Relaxed structures: Rb2Cu2ZrS4

In Rb2Cu2ZrS4, one Rb atom in 6 was replaced by Sr, Ba or Ra. All runs used one cell of 27 atoms, in which the atoms and the lattice relaxed.

Rb2Cu2ZrS4 (P-1), relaxed in r2SCAN (our DFT code):
{"group": "P-1", "cell": {"a": 3.834, "b": 7.269, "c": 7.735, "alpha": 107.54, "beta": 90.01, "gamma": 105.28}, "sites": [["Cu", "2i", 0.3217, 0.6436, 0.0141], ["Rb", "2i", 0.1367, 0.2735, 0.5611], ["S", "2i", 0.1929, 0.3856, 0.1653], ["S", "2i", 0.4815, 0.9627, 0.2182], ["Zr", "1a", 0, 0, 0]]}

Rb2Cu2ZrS4 (P-1), relaxed in PBEsol (our DFT code):
{"group": "P-1", "cell": {"a": 3.776, "b": 7.165, "c": 7.645, "alpha": 107.28, "beta": 90.0, "gamma": 105.26}, "sites": [["Cu", "2i", 0.3228, 0.6457, 0.0145], ["Rb", "2i", 0.1363, 0.2726, 0.5613], ["S", "2i", 0.1939, 0.3877, 0.1671], ["S", "2i", 0.482, 0.9638, 0.2211], ["Zr", "1a", 0, 0, 0]]}

Rb2Cu2ZrS4 (P-1), relaxed in vdW-DF3-opt2 (Quantum ESPRESSO):
{"group": "P-1", "cell": {"a": 3.795, "b": 7.214, "c": 7.659, "alpha": 107.41, "beta": 90.01, "gamma": 105.23}, "sites": [["Cu", "2i", 0.3224, 0.6449, 0.0143], ["Rb", "2i", 0.1362, 0.2725, 0.5605], ["S", "2i", 0.1936, 0.387, 0.1701], ["S", "2i", 0.4825, 0.9647, 0.2224], ["Zr", "1a", 0, 0, 0]]}

Rb2Cu2ZrS4 (P-1), relaxed in r2SCAN+SOC (our DFT code):
{"group": "P-1", "cell": {"a": 3.834, "b": 7.27, "c": 7.736, "alpha": 107.56, "beta": 90.01, "gamma": 105.27}, "sites": [["Cu", "2i", 0.3216, 0.6435, 0.014], ["Rb", "2i", 0.1367, 0.2735, 0.561], ["S", "2i", 0.1929, 0.3856, 0.1652], ["S", "2i", 0.4813, 0.9625, 0.2181], ["Zr", "1a", 0, 0, 0]]}

Sr substituting for Rb in Rb2Cu2ZrS4 (P-1), 1 in 6, relaxed in r2SCAN (our DFT code):
27
Lattice="2.4213 -3.8056 -7.1795 -4.622 1.9127 -7.1571 7.0471 5.7229 -0.0339" pbc="T T T"
Rb 1.776 0.022 -11.204
Rb 1.918 3.807 -11.207
Rb 5.411 3.885 -10.389
S 3.288 1.887 -8.825
S 3.237 5.712 -8.803
S 7.107 1.869 -8.474
S 0.076 3.862 -8.46
S 0.089 0.018 -8.342
Cu -2.082 -0.04 -7.255
Cu 4.984 1.957 -7.27
Cu -2.054 3.821 -7.295
Zr 2.417 0.013 -7.175
Zr -4.582 1.9 -7.175
Zr 2.452 3.831 -7.189
Cu 6.928 0.004 -7.076
Cu -0.102 1.96 -7.074
Cu 6.901 3.79 -7.128
S 4.738 0.014 -5.992
S -2.303 1.915 -5.997
S 4.693 3.818 -5.896
S 1.604 -1.923 -5.617
S 1.643 5.701 -5.568
S 1.631 1.969 -5.548
Rb -0.507 0.021 -4.037
Rb 2.965 -0.064 -3.19
Sr 2.888 3.81 -2.948
S 0.844 1.95 -1.659

Sr substituting for Rb in Rb2Cu2ZrS4 (P-1), 1 in 6, relaxed in PBEsol (our DFT code):
27
Lattice="2.3702 -3.754 -7.1038 -4.563 1.8864 -7.0944 6.9374 5.6455 -0.0204" pbc="T T T"
Rb 1.731 0.02 -11.091
Rb 1.87 3.757 -11.095
Rb 5.305 3.83 -10.271
S 3.218 1.863 -8.75
S 3.166 5.636 -8.728
S 6.979 1.845 -8.386
S 0.058 3.808 -8.384
S 0.067 0.017 -8.275
Cu -2.074 -0.034 -7.19
Cu 4.882 1.922 -7.196
Cu -2.049 3.775 -7.231
Zr 2.368 0.016 -7.098
Zr -4.53 1.875 -7.112
Zr 2.397 3.774 -7.116
Cu 6.821 0.004 -6.992
Cu -0.104 1.931 -6.999
Cu 6.792 3.739 -7.041
S 4.662 0.014 -5.909
S -2.269 1.89 -5.926
S 4.621 3.766 -5.824
S 1.57 -1.894 -5.536
S 1.598 1.938 -5.47
S 1.612 5.624 -5.49
Rb -0.506 0.018 -3.999
Rb 2.91 -0.059 -3.148
Sr 2.828 3.758 -2.918
S 0.823 1.92 -1.655

Sr substituting for Rb in Rb2Cu2ZrS4 (P-1), 1 in 6, relaxed in r2SCAN+SOC (our DFT code):
27
Lattice="2.4214 -3.8055 -7.1795 -4.6204 1.913 -7.1566 7.0454 5.7229 -0.0346" pbc="T T T"
Rb 1.776 0.022 -11.203
Rb 1.918 3.807 -11.206
Rb 5.41 3.885 -10.39
S 3.288 1.886 -8.825
S 3.236 5.713 -8.802
S 7.106 1.87 -8.475
S 0.076 3.862 -8.46
S 0.091 0.018 -8.343
Cu -2.08 -0.04 -7.254
Cu 4.984 1.957 -7.27
Cu -2.053 3.821 -7.295
Zr 2.418 0.013 -7.175
Zr -4.58 1.901 -7.174
Zr 2.452 3.831 -7.188
Cu 6.926 0.005 -7.078
Cu -0.102 1.959 -7.075
Cu 6.901 3.791 -7.13
S 4.737 0.014 -5.993
S -2.302 1.915 -5.996
S 4.693 3.818 -5.896
S 1.604 -1.922 -5.616
S 1.642 5.702 -5.568
S 1.631 1.967 -5.548
Rb -0.507 0.021 -4.036
Rb 2.965 -0.063 -3.191
Sr 2.888 3.811 -2.952
S 0.844 1.95 -1.658

Ba substituting for Rb in Rb2Cu2ZrS4 (P-1), 1 in 6, relaxed in r2SCAN (our DFT code):
27
Lattice="2.4221 -3.8209 -7.2268 -4.6374 1.9151 -7.2061 7.0618 5.7388 -0.0262" pbc="T T T"
Rb 1.762 0.013 -11.281
Rb 1.918 3.81 -11.281
Rb 5.408 3.897 -10.431
S 3.266 1.908 -8.859
S 3.234 5.731 -8.841
S 7.137 1.895 -8.488
S 0.084 3.846 -8.475
S 0.092 0.01 -8.397
Cu -2.089 -0.024 -7.306
Cu 4.989 1.95 -7.328
Cu -2.073 3.822 -7.335
Zr 2.419 0.004 -7.218
Zr -4.603 1.908 -7.211
Zr 2.445 3.837 -7.236
Cu 6.935 -0.002 -7.131
Cu -0.12 1.939 -7.111
Cu 6.92 3.815 -7.15
S 4.745 0.011 -6.039
S -2.315 1.914 -6.025
S 4.718 3.827 -5.964
S 1.612 -1.925 -5.643
S 1.625 1.952 -5.597
S 1.629 5.721 -5.612
Rb -0.505 0.019 -4.057
Rb 2.973 -0.069 -3.197
Ba 2.909 3.825 -3.096
S 0.829 1.931 -1.64

Ba substituting for Rb in Rb2Cu2ZrS4 (P-1), 1 in 6, relaxed in PBEsol (our DFT code):
27
Lattice="2.3687 -3.7682 -7.141 -4.5784 1.8883 -7.1348 6.9496 5.6595 -0.0113" pbc="T T T"
S 3.962 1.876 -12.666
Rb 1.724 0.012 -11.154
Rb 1.86 3.76 -11.15
Rb 5.298 3.836 -10.3
S 3.194 1.883 -8.774
S 3.164 5.652 -8.756
S 7.002 1.871 -8.391
S 0.062 3.791 -8.391
S 0.067 0.009 -8.322
Cu -2.069 3.774 -7.261
Cu -2.081 -0.018 -7.232
Cu 4.88 1.913 -7.242
Zr 2.368 0.005 -7.134
Zr -4.548 1.881 -7.141
Zr 2.389 3.781 -7.148
Cu 6.809 3.764 -7.051
Cu 6.823 -0.001 -7.036
Cu -0.12 1.909 -7.029
S 4.665 0.009 -5.945
S -2.28 1.89 -5.947
S 4.642 3.772 -5.879
S 1.576 -1.896 -5.553
S 1.589 1.92 -5.51
Rb -0.511 0.016 -4.011
Rb 2.917 -0.061 -3.153
Ba 2.849 3.772 -3.054
S 0.81 1.902 -1.639

Ba substituting for Rb in Rb2Cu2ZrS4 (P-1), 1 in 6, relaxed in vdW-DF3-opt2 (Quantum ESPRESSO):
27
Lattice="2.3918 -3.7896 -7.1673 -4.6094 1.8994 -7.1568 7.0041 5.6925 -0.0161" pbc="T T T"
S 4.005 1.887 -12.707
Rb 1.74 0.013 -11.191
Rb 1.885 3.781 -11.191
Rb 5.347 3.862 -10.342
S 3.217 1.896 -8.811
S 3.186 5.685 -8.793
S 0.084 0.011 -8.367
S 7.076 1.883 -8.443
S 0.08 3.811 -8.439
Cu -2.092 -0.024 -7.256
Cu 4.929 1.933 -7.27
Cu -2.076 3.792 -7.284
Zr 2.388 0.005 -7.158
Zr -4.579 1.892 -7.161
Zr 2.413 3.804 -7.175
Cu 6.877 -0.001 -7.066
Cu -0.119 1.922 -7.052
Cu 6.864 3.787 -7.082
S 4.694 0.013 -5.955
S -2.307 1.897 -5.947
S 4.67 3.795 -5.881
S 1.596 -1.906 -5.568
S 1.61 1.931 -5.524
Rb -0.508 0.018 -4.025
Rb 2.942 -0.064 -3.167
Ba 2.882 3.793 -3.077
S 0.809 1.912 -1.648

Ba substituting for Rb in Rb2Cu2ZrS4 (P-1), 1 in 6, relaxed in r2SCAN+SOC (our DFT code):
27
Lattice="2.4225 -3.8205 -7.2271 -4.6345 1.9153 -7.2053 7.0594 5.7387 -0.0278" pbc="T T T"
Rb 1.763 0.014 -11.28
Rb 1.919 3.811 -11.28
Rb 5.408 3.898 -10.433
S 3.267 1.908 -8.859
S 3.234 5.731 -8.841
S 7.135 1.895 -8.489
S 0.085 3.846 -8.476
S 0.093 0.011 -8.397
Cu -2.086 -0.025 -7.305
Cu 4.99 1.952 -7.329
Cu -2.069 3.822 -7.334
Zr 2.419 0.004 -7.219
Zr -4.6 1.908 -7.21
Zr 2.445 3.837 -7.235
Cu 6.92 3.815 -7.153
Cu 6.933 -0.002 -7.134
Cu -0.119 1.94 -7.112
S 4.744 0.012 -6.041
S -2.313 1.914 -6.025
S 4.719 3.827 -5.965
S 1.611 -1.924 -5.643
S 1.625 1.951 -5.597
S 1.629 5.722 -5.612
Rb -0.504 0.019 -4.056
Rb 2.973 -0.069 -3.198
Ba 2.91 3.825 -3.097
S 0.83 1.932 -1.64

Ra substituting for Rb in Rb2Cu2ZrS4 (P-1), 1 in 6, relaxed in r2SCAN (our DFT code):
27
Lattice="2.4227 -3.8283 -7.2674 -4.6465 1.9173 -7.2484 7.0712 5.748 -0.0228" pbc="T T T"
Rb 1.753 0.01 -11.349
Rb 1.92 3.813 -11.349
Rb 5.408 3.908 -10.477
S 3.256 1.916 -8.897
S 3.232 5.743 -8.883
S 7.155 1.91 -8.511
S 0.088 3.837 -8.499
S 0.092 0.008 -8.447
Cu -2.095 -0.015 -7.355
Cu 4.989 1.95 -7.37
Cu -2.086 3.82 -7.363
Zr 2.413 -0.001 -7.254
Zr 2.443 3.843 -7.285
Cu 6.938 -0.004 -7.169
Zr -4.615 1.911 -7.248
Cu 6.934 3.833 -7.181
Cu -0.131 1.927 -7.148
S 4.748 0.011 -6.078
S -2.323 1.911 -6.054
S 4.735 3.835 -6.023
S 1.614 -1.925 -5.673
S 1.623 5.733 -5.654
S 1.62 1.946 -5.643
Rb -0.501 0.022 -4.079
Rb 2.976 -0.074 -3.207
Ra 2.938 3.832 -3.157
S 0.824 1.925 -1.631

Ra substituting for Rb in Rb2Cu2ZrS4 (P-1), 1 in 6, relaxed in PBEsol (our DFT code):
27
Lattice="2.3696 -3.775 -7.1801 -4.5871 1.8906 -7.1756 6.9591 5.6686 -0.0085" pbc="T T T"
S 3.956 1.881 -12.746
Rb 1.715 0.009 -11.22
Rb 1.862 3.763 -11.216
Rb 5.298 3.847 -10.346
S 3.184 1.891 -8.808
S 3.163 5.665 -8.796
S 0.067 0.007 -8.369
S 7.019 1.886 -8.415
S 0.065 3.783 -8.415
Cu -2.087 -0.012 -7.279
Cu 4.882 1.916 -7.282
Cu -2.08 3.772 -7.291
Zr 2.363 0.001 -7.169
Zr -4.558 1.884 -7.175
Zr 2.39 3.789 -7.193
Cu 6.827 -0.002 -7.074
Cu -0.129 1.899 -7.065
Cu 6.822 3.78 -7.082
S 4.668 0.01 -5.984
S -2.288 1.887 -5.976
S 4.659 3.781 -5.934
S 1.579 -1.897 -5.582
S 1.585 1.915 -5.555
Rb -0.507 0.019 -4.034
Rb 2.92 -0.065 -3.163
Ra 2.876 3.779 -3.111
S 0.803 1.897 -1.63

Ra substituting for Rb in Rb2Cu2ZrS4 (P-1), 1 in 6, relaxed in r2SCAN+SOC (our DFT code):
27
Lattice="2.4233 -3.8278 -7.266 -4.6436 1.9173 -7.2459 7.0689 5.7474 -0.0242" pbc="T T T"
Rb 1.754 0.01 -11.345
Rb 1.921 3.813 -11.346
Rb 5.408 3.907 -10.477
S 3.258 1.915 -8.895
S 3.234 5.743 -8.882
S 7.153 1.909 -8.512
S 0.088 3.838 -8.498
S 0.094 0.008 -8.445
Cu -2.092 -0.015 -7.352
Cu 4.99 1.951 -7.368
Cu -2.083 3.82 -7.36
Zr 2.413 0 -7.253
Zr 2.444 3.843 -7.283
Cu 6.937 -0.004 -7.169
Zr -4.612 1.911 -7.246
Cu 6.933 3.832 -7.182
Cu -0.13 1.928 -7.147
S 4.747 0.012 -6.078
S -2.321 1.91 -6.052
S 4.736 3.835 -6.021
S 1.614 -1.924 -5.671
S 1.622 5.733 -5.652
S 1.62 1.945 -5.641
Rb -0.501 0.022 -4.077
Rb 2.976 -0.073 -3.208
Ra 2.938 3.832 -3.158
S 0.825 1.926 -1.631
